Relaxed point defects in BaCu2O4 (I41/a)

Each is one defect in a periodic cell, named by the atoms that it adds and removes. Nearby atoms may have rearranged, and its site needn't be the most stable one. Unless it was free, the lattice is the bulk crystal's, which may come from another functional.

One O vacancy (Ba10Cu20O39, charge +2), loosely relaxed in r2SCAN:
69
Lattice="0 0 -9.4569 9.4043 3.1348 -4.7285 3.1348 -9.4043 -4.7285" pbc="T T T"
O 12.377 -5.876 -17.211
Cu 11.067 -4.685 -16.517
O 8.566 -6.221 -15.802
O 10.251 -3.233 -15.786
Ba 6.37 -7.753 -15.359
O 11.01 -5.678 -14.98
O 7.828 -3.805 -14.959
Cu 9.447 -6.255 -14.186
Cu 9.358 -3.156 -14.186
Cu 9.408 -0.009 -14.187
O 7.899 -6.86 -13.404
O 10.903 -2.514 -13.43
O 7.864 -0.627 -13.414
Ba 6.212 -4.681 -12.989
O 4.098 -6.42 -12.68
O 10.349 -6.304 -12.589
O 8.433 -3.074 -12.608
O 10.322 -0.049 -12.598
Cu 7.814 -7.812 -11.831
Cu 10.957 -1.595 -11.838
Cu 4.669 -1.539 -11.835
Cu 7.799 -1.542 -11.823
Cu 4.417 -7.911 -11.681
O 7.181 -6.284 -11.055
O 5.281 -3.075 -11.041
O 7.144 -0.012 -11.047
Ba 3.111 -4.721 -10.665
Ba 9.345 -4.669 -10.673
Ba 9.4 1.479 -10.597
O 4.741 -6.885 -10.203
O 1.544 -2.488 -10.224
O 7.744 -2.47 -10.241
O 4.687 -0.622 -10.246
Cu 6.294 -6.265 -9.456
Cu 6.223 -3.137 -9.464
Cu 6.218 0.007 -9.456
O 7.823 -5.638 -8.679
O 4.698 -3.806 -8.69
O 10.993 -3.819 -8.674
O 7.747 0.631 -8.653
Ba 3.155 -1.619 -8.272
Ba 9.359 -1.602 -8.283
Ba 3.146 -7.839 -8.237
O 5.372 -6.243 -7.872
O 7.152 -3.192 -7.878
O 5.279 0.049 -7.886
Cu 4.686 -4.723 -7.102
Cu 7.837 -4.707 -7.1
Cu 7.834 1.564 -7.08
O 2.185 0.032 -6.354
O 2.177 -6.267 -6.335
O 4.048 -3.194 -6.318
O 8.496 0.035 -6.321
Ba 6.256 -1.564 -5.927
O 4.633 -5.666 -5.526
O 1.599 -3.834 -5.507
O 4.644 0.672 -5.517
O 7.911 2.491 -5.476
Cu 3.094 -6.303 -4.755
Cu 3.121 0.002 -4.751
Cu 3.115 -3.147 -4.74
O 4.629 -2.457 -3.968
O 1.609 -0.663 -3.957
Ba 6.256 1.557 -3.569
O 2.187 -3.114 -3.155
O 4.041 0.007 -3.16
Cu 1.617 -1.577 -2.369
O 1.103 -0.029 -1.506
Cu 0.068 0.003 -0.068

One O vacancy (Ba10Cu20O39, charge +1, atomic moments summing to 0.9 μB), loosely relaxed in r2SCAN:
69
Lattice="0 0 -9.4569 9.4043 3.1348 -4.7285 3.1348 -9.4043 -4.7285" pbc="T T T"
Cu 11.076 -4.677 -16.518
O 8.574 -6.214 -15.806
O 10.243 -3.224 -15.793
Ba 6.357 -7.759 -15.353
O 11.018 -5.67 -14.979
O 7.823 -3.802 -14.955
Cu 9.45 -6.251 -14.188
Cu 9.358 -3.153 -14.188
Cu 9.401 -0.002 -14.193
O 7.9 -6.865 -13.409
O 10.91 -2.524 -13.432
O 7.861 -0.63 -13.413
Ba 6.225 -4.684 -12.985
O 4.092 -6.41 -12.663
O 10.353 -6.3 -12.594
O 8.442 -3.083 -12.602
O 10.321 -0.054 -12.605
O 3.004 -8.992 -12.474
Cu 7.819 -7.811 -11.83
Cu 10.961 -1.598 -11.843
Cu 4.659 -1.545 -11.835
Cu 7.802 -1.549 -11.823
Cu 4.4 -7.907 -11.659
O 7.192 -6.276 -11.051
O 7.141 -0.018 -11.053
O 5.284 -3.08 -11.043
Ba 3.099 -4.724 -10.67
Ba 9.372 -4.686 -10.676
Ba 9.396 1.48 -10.608
O 4.757 -6.878 -10.192
O 1.547 -2.507 -10.237
O 7.748 -2.478 -10.24
O 4.683 -0.629 -10.244
Cu 6.223 -3.138 -9.463
Cu 6.22 0.003 -9.461
Cu 6.304 -6.257 -9.449
O 7.836 -5.621 -8.682
O 4.692 -3.799 -8.691
O 10.993 -3.808 -8.673
O 7.751 0.629 -8.669
Ba 3.122 -1.607 -8.285
Ba 9.36 -1.585 -8.282
Ba 3.17 -7.866 -8.214
O 5.391 -6.229 -7.857
O 7.141 -3.183 -7.87
O 5.28 0.045 -7.886
Cu 4.689 -4.709 -7.097
Cu 7.84 -4.698 -7.099
Cu 7.795 1.549 -7.078
O 2.18 0.027 -6.354
O 2.192 -6.265 -6.337
O 4.037 -3.177 -6.326
O 8.483 0.025 -6.326
Ba 6.254 -1.564 -5.917
O 4.639 -5.648 -5.517
O 1.592 -3.837 -5.511
O 4.644 0.67 -5.519
O 7.838 2.469 -5.48
Cu 3.12 -0.005 -4.755
Cu 3.1 -6.3 -4.748
Cu 3.11 -3.151 -4.74
O 4.627 -2.465 -3.967
O 1.609 -0.68 -3.968
Ba 6.27 1.561 -3.569
O 2.18 -3.131 -3.159
O 4.046 0.007 -3.165
Cu 1.622 -1.575 -2.368
O 1.15 -0.016 -1.496
Cu 0.028 -0.005 -0.089

One Ba vacancy (Ba9Cu20O40, charge -2), relaxed in r2SCAN:
69
Lattice="0 0 -9.4569 9.4043 3.1348 -4.7285 3.1348 -9.4043 -4.7285" pbc="T T T"
O 11.587 -6.208 -17.314
Cu 10.905 -4.668 -16.562
O 8.323 -6.257 -15.818
O 10.282 -3.122 -15.773
O 10.754 -5.567 -14.975
O 7.844 -3.812 -14.965
Cu 9.263 -6.328 -14.246
Cu 9.354 -3.104 -14.176
Cu 9.367 0.004 -14.15
O 7.751 -7.069 -13.513
O 4.64 -8.782 -13.439
O 10.81 -2.361 -13.352
O 7.799 -0.606 -13.414
Ba 6.285 -4.758 -13.005
O 10.198 -6.429 -12.666
O 4.083 -6.324 -12.581
O 8.387 -3.064 -12.627
O 10.173 0.087 -12.502
Cu 4.761 -7.868 -11.832
Cu 4.722 -1.613 -11.825
Cu 7.814 -1.519 -11.82
Cu 10.914 -1.429 -11.772
O 7.346 -6.282 -11.094
O 5.37 -3.14 -11.037
O 7.169 0.012 -11.037
Ba 9.647 -4.642 -10.849
Ba 3.191 -4.95 -10.439
Ba 9.342 1.812 -10.447
O 7.844 -2.468 -10.252
O 4.696 -0.662 -10.256
O 4.917 -6.976 -10.24
O 1.551 -2.648 -10.199
Cu 6.412 -6.21 -9.52
Cu 6.314 -3.108 -9.464
Cu 6.223 -0.018 -9.467
O 7.924 -5.465 -8.789
O 11.032 -3.754 -8.711
O 4.774 -3.69 -8.659
O 7.765 0.557 -8.66
Ba 3.079 -1.579 -8.29
Ba 9.461 -1.554 -8.289
O 5.486 -6.109 -7.935
O 7.229 -3.098 -7.871
O 5.308 -0.036 -7.873
Cu 4.738 -4.656 -7.108
Cu 7.84 -4.667 -7.137
Cu 4.692 1.531 -7.138
Cu 7.801 1.519 -7.106
O 2.275 -6.059 -6.325
O 4.027 -3.14 -6.327
O 2.251 -0.012 -6.32
O 8.513 0.005 -6.324
Ba 6.027 -7.891 -6.122
Ba 6.272 -1.571 -5.919
O 4.714 -5.578 -5.511
O 1.581 -3.628 -5.469
O 4.693 0.677 -5.508
O 7.824 2.446 -5.511
Cu 3.167 -6.209 -4.733
Cu 3.17 -3.139 -4.7
Cu 3.181 -0.038 -4.725
Cu 9.371 3.076 -4.734
O 4.735 -2.528 -3.961
O 1.727 -0.785 -3.9
Ba 6.251 1.631 -3.54
O 4.139 -0.07 -3.171
O 2.368 -3.228 -3.049
Cu 1.623 -1.714 -2.318
O 0.865 -0.215 -1.595

One Ba vacancy (Ba9Cu20O40, charge -1, atomic moments summing to 0.9 μB), loosely relaxed in r2SCAN:
69
Lattice="0 0 -9.4569 9.4043 3.1348 -4.7285 3.1348 -9.4043 -4.7285" pbc="T T T"
O 11.58 -6.201 -17.323
Cu 10.905 -4.664 -16.564
O 8.324 -6.254 -15.811
O 10.28 -3.124 -15.773
O 10.752 -5.577 -14.985
O 7.849 -3.815 -14.961
Cu 9.264 -6.327 -14.244
Cu 9.356 -3.108 -14.174
Cu 9.366 0.005 -14.155
O 7.756 -7.057 -13.501
O 4.636 -8.785 -13.431
O 10.809 -2.361 -13.353
O 7.806 -0.605 -13.415
Ba 6.275 -4.746 -12.999
O 10.191 -6.428 -12.663
O 4.084 -6.331 -12.584
O 8.389 -3.065 -12.627
O 10.186 0.079 -12.516
Cu 4.756 -7.871 -11.83
Cu 4.722 -1.61 -11.823
Cu 7.813 -1.521 -11.822
Cu 10.914 -1.433 -11.772
O 7.351 -6.287 -11.086
O 5.364 -3.136 -11.035
O 7.171 0.008 -11.035
Ba 9.641 -4.632 -10.835
Ba 3.191 -4.94 -10.452
Ba 9.336 1.801 -10.466
O 4.923 -6.955 -10.252
O 7.837 -2.47 -10.256
O 4.697 -0.66 -10.254
O 1.549 -2.648 -10.207
Cu 6.415 -6.21 -9.518
Cu 6.311 -3.108 -9.465
Cu 6.223 -0.017 -9.468
O 7.92 -5.478 -8.776
O 4.772 -3.698 -8.663
O 11.035 -3.748 -8.707
O 7.764 0.564 -8.663
Ba 3.089 -1.578 -8.282
Ba 9.448 -1.559 -8.297
O 5.486 -6.112 -7.937
O 7.228 -3.106 -7.873
O 5.309 -0.03 -7.875
Cu 4.734 -4.66 -7.112
Cu 7.838 -4.666 -7.132
Cu 4.693 1.528 -7.133
Cu 7.807 1.525 -7.111
O 2.269 -6.058 -6.321
O 4.035 -3.148 -6.326
O 2.247 -0.009 -6.313
O 8.515 0.016 -6.328
Ba 6.045 -7.894 -6.103
Ba 6.271 -1.576 -5.922
O 4.711 -5.58 -5.515
O 1.587 -3.625 -5.478
O 4.686 0.671 -5.506
O 7.831 2.453 -5.517
Cu 3.17 -6.21 -4.733
Cu 3.172 -3.139 -4.704
Cu 3.178 -0.036 -4.721
Cu 9.37 3.081 -4.733
O 4.729 -2.524 -3.958
O 1.724 -0.792 -3.902
Ba 6.254 1.62 -3.534
O 4.132 -0.068 -3.165
O 2.355 -3.223 -3.062
Cu 1.622 -1.714 -2.321
O 0.889 -0.218 -1.579

One Cu vacancy (Ba10Cu19O40, charge -3), loosely relaxed in r2SCAN:
69
Lattice="0 0 -9.4569 9.4043 3.1348 -4.7285 3.1348 -9.4043 -4.7285" pbc="T T T"
O 11.302 -6.136 -17.287
Cu 10.907 -4.611 -16.482
O 10.265 -3.019 -15.757
O 8.502 -6.182 -15.747
Ba 6.29 -7.824 -15.395
O 10.939 -5.451 -14.855
O 7.866 -3.742 -14.937
Cu 9.425 -6.213 -14.156
Cu 9.418 -3.115 -14.151
Cu 9.356 -0.037 -14.244
O 5.017 -8.483 -13.358
O 7.903 -6.911 -13.406
O 10.983 -2.567 -13.359
O 7.852 -0.754 -13.443
Ba 6.319 -4.72 -12.988
O 10.345 -6.309 -12.583
O 10.275 -0.062 -12.648
O 4.101 -6.212 -12.532
O 8.562 -3.186 -12.528
Cu 4.823 -7.736 -11.78
Cu 4.696 -1.607 -11.85
Cu 7.861 -1.643 -11.828
O 5.369 -3.128 -11.064
O 7.181 -0.102 -11.107
O 7.172 -6.305 -11.021
Ba 9.323 1.711 -10.813
Ba 3.124 -4.75 -10.598
Ba 9.593 -4.828 -10.496
O 1.503 -2.619 -10.316
O 4.738 -0.679 -10.262
O 7.826 -2.551 -10.233
O 4.718 -6.935 -10.113
Cu 6.272 -3.134 -9.462
Cu 6.28 -0.017 -9.512
Cu 6.263 -6.253 -9.411
O 7.824 0.67 -8.81
O 7.803 -5.59 -8.661
O 4.716 -3.716 -8.689
O 11.033 -3.644 -8.603
Ba 2.948 -1.446 -8.421
Ba 9.415 -1.517 -8.322
Ba 3.22 -7.973 -8.113
O 7.174 -3.14 -7.859
O 5.371 0.031 -7.903
O 5.359 -6.166 -7.818
Cu 1.567 -4.7 -7.097
Cu 7.844 -4.662 -7.073
Cu 4.677 -4.626 -7.096
Cu 7.713 1.465 -7.14
Cu 4.702 1.564 -7.098
O 3.978 -3.084 -6.393
O 8.44 -0.056 -6.389
O 2.263 -6.202 -6.272
O 2.191 0.039 -6.339
Ba 6.227 -1.554 -5.938
O 1.555 -3.698 -5.562
O 7.517 2.211 -5.562
O 4.686 -5.516 -5.481
O 4.635 0.633 -5.518
Cu 3.121 -3.152 -4.771
Cu 3.111 -0.057 -4.767
Cu 3.182 -6.232 -4.675
O 1.596 -0.816 -4.066
O 4.674 -2.529 -3.985
Ba 6.24 1.554 -3.535
O 2.276 -3.246 -3.163
O 4.032 -0.09 -3.174
Cu 1.629 -1.656 -2.439
O 1.225 -0.131 -1.639

One Cu vacancy (Ba10Cu19O40, charge -2, atomic moments summing to 0.9 μB), loosely relaxed in r2SCAN:
69
Lattice="0 0 -9.4569 9.4043 3.1348 -4.7285 3.1348 -9.4043 -4.7285" pbc="T T T"
O 11.367 -6.146 -17.255
Cu 10.928 -4.604 -16.496
O 8.515 -6.186 -15.758
O 10.286 -3.039 -15.766
Ba 6.307 -7.8 -15.382
O 10.95 -5.486 -14.889
O 7.873 -3.747 -14.947
Cu 9.432 -6.222 -14.165
Cu 9.42 -3.118 -14.164
Cu 9.36 -0.025 -14.233
O 5.026 -8.501 -13.368
O 7.912 -6.902 -13.403
O 10.975 -2.549 -13.372
O 7.857 -0.74 -13.441
Ba 6.312 -4.711 -12.984
O 10.362 -6.31 -12.599
O 10.284 -0.059 -12.64
O 4.084 -6.229 -12.539
O 8.553 -3.17 -12.55
Cu 4.813 -7.747 -11.791
Cu 4.694 -1.6 -11.841
Cu 7.858 -1.634 -11.83
O 5.363 -3.12 -11.059
O 7.186 -0.097 -11.095
O 7.166 -6.309 -11.026
Ba 9.363 1.636 -10.757
Ba 9.539 -4.814 -10.552
Ba 3.143 -4.732 -10.592
O 1.51 -2.575 -10.284
O 4.736 -0.666 -10.258
O 7.82 -2.556 -10.245
O 4.717 -6.928 -10.135
Cu 6.27 -3.134 -9.461
Cu 6.28 -0.017 -9.503
Cu 6.26 -6.252 -9.42
O 7.822 0.661 -8.786
O 7.801 -5.602 -8.663
O 4.719 -3.712 -8.678
O 11.028 -3.69 -8.636
Ba 2.996 -1.451 -8.367
Ba 9.396 -1.535 -8.331
Ba 3.183 -7.906 -8.163
O 7.176 -3.147 -7.863
O 5.375 0.037 -7.896
O 5.353 -6.172 -7.828
Cu 1.567 -4.701 -7.096
Cu 7.845 -4.669 -7.08
Cu 4.679 -4.636 -7.093
Cu 7.724 1.478 -7.13
Cu 4.702 1.566 -7.098
O 3.987 -3.098 -6.373
O 8.458 -0.038 -6.382
O 2.256 -6.208 -6.28
O 2.176 0.042 -6.322
Ba 6.23 -1.558 -5.937
O 1.564 -3.717 -5.551
O 7.515 2.232 -5.551
O 4.682 -5.529 -5.481
O 4.625 0.628 -5.521
Cu 3.12 -3.149 -4.76
Cu 3.106 -0.049 -4.756
Cu 3.179 -6.243 -4.687
O 4.667 -2.523 -3.975
O 1.588 -0.785 -4.034
Ba 6.218 1.525 -3.543
O 2.255 -3.23 -3.156
O 4.017 -0.085 -3.161
Cu 1.612 -1.667 -2.428
O 1.172 -0.12 -1.684

One interstitial O atom (Ba10Cu20O41, charge -2), loosely relaxed in r2SCAN:
71
Lattice="0 0 -9.4569 9.4043 3.1348 -4.7285 3.1348 -9.4043 -4.7285" pbc="T T T"
O 11.514 -6.246 -17.361
Cu 10.978 -4.676 -16.566
O 8.53 -6.234 -15.79
O 10.38 -3.132 -15.764
Ba 6.269 -7.835 -15.377
O 10.988 -5.553 -14.957
O 7.927 -3.821 -14.912
Cu 9.473 -6.273 -14.202
Cu 9.451 -3.128 -14.172
Cu 9.354 -0.009 -14.172
O 4.557 -8.653 -13.442
O 7.981 -7.025 -13.441
O 10.983 -2.485 -13.399
O 7.82 -0.65 -13.404
Ba 6.344 -4.828 -12.978
O 10.434 -6.301 -12.636
O 4.012 -6.189 -12.599
O 8.516 -3.092 -12.591
O 10.284 -0.047 -12.585
Cu 4.639 -7.734 -11.843
Cu 4.764 -1.776 -11.791
Cu 7.838 -1.569 -11.817
Cu 10.967 -1.568 -11.81
O 7.134 -0.039 -11.088
O 7.37 -6.378 -11.046
O 5.53 -3.272 -11.013
Ba 9.491 -4.691 -10.695
Ba 9.321 1.556 -10.684
Ba 3.193 -4.603 -10.556
O 4.786 -6.707 -10.34
O 1.479 -2.453 -10.18
O 7.882 -2.466 -10.211
O 4.735 -0.728 -10.246
Cu 12.47 -6.275 -9.472
Cu 6.368 -6.203 -9.488
Cu 6.257 -0.056 -9.479
Cu 6.348 -3.128 -9.408
O 7.9 -5.457 -8.733
O 11.012 -3.775 -8.713
O 7.796 0.629 -8.714
O 4.734 -3.493 -8.611
O 6.264 -7.835 -8.388
Ba 3.371 -7.79 -8.333
Ba 9.405 -1.571 -8.239
Ba 3.055 -1.439 -8.245
O 5.364 -5.89 -7.9
O 5.393 -0.082 -7.876
O 7.233 -3.112 -7.793
Cu 7.896 -4.668 -7.08
Cu 4.63 -4.49 -7.063
Cu 4.777 1.463 -7.113
Cu 7.843 1.538 -7.113
O 2.274 -6.231 -6.357
O 3.877 -2.987 -6.278
O 8.437 -0.007 -6.312
O 2.049 0.108 -6.314
Ba 6.222 -1.673 -5.84
O 4.634 0.435 -5.611
O 4.668 -5.54 -5.517
O 1.529 -3.805 -5.473
O 7.821 2.416 -5.502
Cu 3.05 -0.076 -4.756
Cu 3.148 -6.214 -4.746
Cu 3.064 -3.146 -4.675
O 1.514 -0.819 -3.998
O 4.676 -2.762 -3.886
Ba 6.038 1.525 -3.604
O 4.041 -0.365 -3.165
O 2.182 -3.165 -3.06
Cu 1.514 -1.61 -2.349
O 0.874 -0.045 -1.603

One interstitial O atom (Ba10Cu20O41, charge -1, atomic moments summing to 0.9 μB), loosely relaxed in r2SCAN:
71
Lattice="0 0 -9.4569 9.4043 3.1348 -4.7285 3.1348 -9.4043 -4.7285" pbc="T T T"
O 11.531 -6.24 -17.363
Cu 10.979 -4.677 -16.568
O 8.517 -6.229 -15.787
O 10.359 -3.142 -15.766
Ba 6.275 -7.839 -15.367
O 10.972 -5.563 -14.963
O 7.915 -3.821 -14.907
Cu 9.46 -6.272 -14.199
Cu 9.443 -3.134 -14.17
Cu 9.362 -0.006 -14.175
O 4.578 -8.661 -13.425
O 7.963 -7.004 -13.422
O 10.97 -2.491 -13.399
O 7.833 -0.648 -13.405
Ba 6.35 -4.823 -12.96
O 10.423 -6.302 -12.636
O 4.024 -6.193 -12.611
O 8.513 -3.093 -12.588
O 10.286 -0.047 -12.587
Cu 4.65 -7.728 -11.838
Cu 4.752 -1.767 -11.8
Cu 7.837 -1.568 -11.82
Cu 10.966 -1.568 -11.815
O 7.126 -0.041 -11.095
O 7.352 -6.398 -11.006
O 5.496 -3.242 -11.007
Ba 9.487 -4.695 -10.686
Ba 9.323 1.557 -10.68
Ba 3.157 -4.624 -10.561
O 4.769 -6.689 -10.341
O 4.724 -0.747 -10.251
O 1.487 -2.451 -10.18
O 7.861 -2.47 -10.213
Cu 12.49 -6.269 -9.473
Cu 6.333 -6.181 -9.47
Cu 6.249 -0.058 -9.489
Cu 6.334 -3.116 -9.404
O 7.871 -5.451 -8.717
O 11.025 -3.77 -8.713
O 7.781 0.627 -8.717
O 4.73 -3.519 -8.61
O 6.272 -7.837 -8.431
Ba 3.336 -7.812 -8.34
Ba 9.404 -1.571 -8.242
Ba 3.048 -1.445 -8.232
O 5.328 -5.933 -7.896
O 5.378 -0.074 -7.892
O 7.221 -3.112 -7.793
Cu 7.887 -4.662 -7.073
Cu 4.647 -4.503 -7.07
Cu 4.765 1.463 -7.112
Cu 7.843 1.539 -7.118
O 2.277 -6.228 -6.361
O 3.907 -3.024 -6.277
O 8.449 0.001 -6.316
O 2.059 0.126 -6.282
Ba 6.247 -1.655 -5.837
O 4.647 0.416 -5.625
O 4.677 -5.525 -5.519
O 1.541 -3.8 -5.48
O 7.844 2.429 -5.512
Cu 3.151 -6.209 -4.754
Cu 3.087 -0.096 -4.755
Cu 3.071 -3.157 -4.677
O 1.547 -0.82 -3.99
O 4.673 -2.752 -3.882
Ba 6.079 1.55 -3.623
O 4.107 -0.331 -3.192
O 2.187 -3.164 -3.065
Cu 1.523 -1.612 -2.348
O 0.898 -0.045 -1.602

One interstitial Ba atom (Ba11Cu20O40, charge +2), loosely relaxed in r2SCAN:
71
Lattice="0 0 -9.4569 9.4043 3.1348 -4.7285 3.1348 -9.4043 -4.7285" pbc="T T T"
O 11.641 -6.274 -17.341
Cu 11.024 -4.723 -16.574
O 8.667 -6.442 -15.698
O 10.38 -3.21 -15.737
Ba 6.311 -7.805 -15.386
O 11.098 -5.588 -14.981
O 8.071 -4.131 -14.754
Cu 9.316 -0.042 -14.178
Cu 9.616 -6.226 -14.137
Cu 9.514 -3.217 -14.117
O 4.645 -8.64 -13.408
O 11.003 -2.477 -13.403
O 7.926 -0.556 -13.179
O 8.156 -6.406 -13.084
O 10.704 -6.308 -12.654
Ba 6.123 -5.062 -12.654
O 8.459 -3.072 -12.569
O 10.301 -0.044 -12.621
O 3.868 -6.336 -12.503
Cu 4.666 -7.817 -11.775
Cu 7.822 -7.706 -11.849
Cu 4.648 -1.744 -11.751
Cu 7.949 -1.557 -11.644
O 7.203 0.024 -11.087
O 5.498 -3.189 -10.952
O 7.434 -6.364 -10.726
Ba 9.519 -4.732 -10.732
Ba 3.112 -4.614 -10.611
Ba 9.364 1.56 -10.526
O 4.843 -6.752 -10.265
O 1.381 -2.533 -10.313
O 4.706 -0.744 -10.29
O 7.892 -2.518 -10.084
Cu 6.089 0.351 -9.755
Cu 6.398 -3.32 -9.377
Cu 6.332 -6.252 -9.309
O 10.983 -3.831 -8.728
O 7.887 -5.667 -8.554
O 4.769 -3.625 -8.56
O 7.58 0.544 -8.62
O 4.694 0.636 -8.549
Ba 3.295 -7.754 -8.304
Ba 2.794 -1.533 -8.335
Ba 9.45 -1.659 -8.187
O 5.368 -6.122 -7.769
O 7.257 -3.363 -7.662
Ba 5.942 -1.209 -7.498
Cu 1.576 -4.697 -7.105
Cu 7.839 1.515 -7.074
Cu 4.714 -4.59 -6.991
Cu 7.978 -4.884 -6.945
O 2.285 -6.199 -6.339
O 2.136 0.039 -6.294
O 4.077 -3.035 -6.212
O 8.162 -0.11 -6.2
O 4.713 0.345 -5.813
O 1.522 -3.775 -5.548
O 7.951 2.441 -5.512
O 4.676 -5.536 -5.399
Ba 6.486 -2.255 -4.772
Cu 3.219 -0.126 -4.82
Cu 3.158 -9.37 -4.736
Cu 3.115 -6.257 -4.713
Cu 3.014 -3.185 -4.694
O 1.692 -0.567 -3.919
Ba 6.258 1.557 -3.741
O 4.427 -2.974 -3.607
O 4.283 -0.268 -3.322
O 1.963 -3.098 -3.199
Cu 1.519 -1.535 -2.383
O 1.018 0.014 -1.55

One interstitial Ba atom (Ba11Cu20O40, charge +1, atomic moments summing to 0.9 μB), loosely relaxed in r2SCAN:
71
Lattice="0 0 -9.4569 9.4043 3.1348 -4.7285 3.1348 -9.4043 -4.7285" pbc="T T T"
O 11.651 -6.274 -17.331
Cu 11.021 -4.725 -16.572
O 8.669 -6.457 -15.686
O 10.359 -3.217 -15.743
Ba 6.306 -7.826 -15.395
O 11.099 -5.583 -14.974
O 8.041 -4.147 -14.74
Cu 3.161 -9.363 -14.187
Cu 9.331 -0.032 -14.192
Cu 9.619 -6.227 -14.124
Cu 9.495 -3.242 -14.113
O 4.651 -8.631 -13.41
O 10.984 -2.485 -13.407
O 7.934 -0.563 -13.222
O 8.154 -6.411 -13.076
O 10.697 -6.275 -12.633
Ba 6.133 -5.067 -12.648
O 8.455 -3.098 -12.573
O 10.31 -0.041 -12.63
O 3.865 -6.329 -12.501
Cu 4.669 -7.81 -11.775
Cu 7.809 -7.713 -11.847
Cu 4.629 -1.764 -11.745
Cu 7.956 -1.549 -11.659
O 7.22 0.03 -11.087
O 5.475 -3.206 -10.934
O 7.434 -6.365 -10.721
Ba 9.513 -4.72 -10.711
Ba 3.096 -4.607 -10.599
Ba 9.361 1.564 -10.529
O 4.844 -6.743 -10.262
O 1.406 -2.503 -10.304
O 4.702 -0.752 -10.291
O 7.875 -2.526 -10.085
Cu 6.074 0.407 -9.778
Cu 6.394 -3.34 -9.366
Cu 6.337 -6.252 -9.302
O 10.987 -3.835 -8.727
O 4.754 -3.645 -8.552
O 7.599 0.598 -8.631
O 7.893 -5.677 -8.542
O 4.648 0.632 -8.541
Ba 3.303 -7.746 -8.301
Ba 2.832 -1.53 -8.312
Ba 9.45 -1.682 -8.214
O 5.373 -6.131 -7.762
O 7.255 -3.37 -7.641
Ba 6.001 -1.176 -7.554
Cu 1.567 -4.701 -7.111
Cu 7.867 1.537 -7.075
Cu 4.708 -4.604 -6.986
Cu 7.972 -4.896 -6.93
O 2.285 -6.2 -6.34
O 2.135 0.047 -6.294
O 4.077 -3.044 -6.212
O 8.206 -0.102 -6.234
O 4.72 0.324 -5.82
O 1.518 -3.773 -5.556
O 7.957 2.447 -5.497
O 4.683 -5.55 -5.394
Ba 6.463 -2.227 -4.791
Cu 3.22 -0.12 -4.819
Cu 3.117 -6.255 -4.712
Cu 3.013 -3.192 -4.697
O 1.687 -0.561 -3.925
Ba 6.271 1.535 -3.734
O 4.427 -3 -3.612
O 4.273 -0.267 -3.316
O 1.956 -3.093 -3.202
Cu 1.529 -1.524 -2.384
O 1.006 0.024 -1.559

One interstitial Cu atom (Ba10Cu21O40, charge +3), loosely relaxed in r2SCAN:
71
Lattice="0 0 -9.4569 9.4043 3.1348 -4.7285 3.1348 -9.4043 -4.7285" pbc="T T T"
O 11.602 -6.25 -17.269
Cu 10.969 -4.706 -16.538
O 8.482 -6.235 -15.781
O 10.333 -3.176 -15.779
Ba 6.276 -7.864 -15.376
O 10.928 -5.629 -14.959
O 7.883 -3.779 -14.955
Cu 9.4 -6.266 -14.2
Cu 9.41 -3.135 -14.2
Cu 9.319 -0.022 -14.149
O 7.861 -6.913 -13.472
O 10.949 -2.486 -13.473
O 4.611 -8.733 -13.398
O 7.815 -0.7 -13.394
Ba 6.329 -4.737 -13.043
O 10.292 -6.306 -12.593
O 4.007 -6.241 -12.622
O 8.521 -3.103 -12.591
O 10.283 -0.08 -12.6
Cu 7.876 -7.765 -11.878
Cu 4.676 -7.748 -11.861
Cu 10.936 -1.635 -11.878
Cu 7.883 -1.584 -11.796
Cu 5.065 -1.581 -11.695
O 7.186 -6.256 -11.091
O 5.485 -3.167 -10.976
O 7.23 -0.037 -11.04
Ba 3.129 -4.683 -10.645
Ba 9.405 -4.706 -10.64
Ba 9.431 1.581 -10.634
O 4.74 -6.872 -10.251
O 1.419 -2.45 -10.151
O 7.854 -2.471 -10.187
O 4.86 -0.681 -10.147
Cu 6.286 -6.238 -9.486
Cu 12.458 -6.228 -9.404
Cu 6.353 -3.177 -9.402
Cu 6.365 0.028 -9.422
O 7.799 -5.591 -8.687
O 4.796 -3.815 -8.671
O 11.006 -3.824 -8.692
O 7.874 0.693 -8.667
Ba 3.072 -7.797 -8.315
Ba 3.134 -1.567 -8.263
Ba 9.38 -1.626 -8.242
O 5.394 -6.302 -7.891
O 5.398 0.085 -7.874
O 7.206 -3.16 -7.807
Cu 4.728 -4.794 -7.129
Cu 7.84 -4.704 -7.076
Cu 7.809 1.584 -7.073
O 2.214 -6.283 -6.365
O 4.033 -3.288 -6.389
O 2.24 0.152 -6.393
O 8.455 0.04 -6.311
Ba 6.256 -1.579 -5.904
O 1.546 -3.901 -5.575
O 4.729 0.767 -5.578
O 4.661 -5.669 -5.52
O 7.825 2.474 -5.463
Cu 3.15 0.359 -4.851
Cu 3.113 -6.306 -4.76
Cu 3.124 -3.493 -4.845
O 4.59 -2.625 -3.845
O 1.684 -0.505 -3.843
Cu 3.139 -1.564 -3.539
Ba 6.303 1.624 -3.523
O 2.081 -3.019 -3.24
O 4.197 -0.11 -3.238
Cu 1.213 -1.546 -2.238
O 0.792 0.038 -1.518
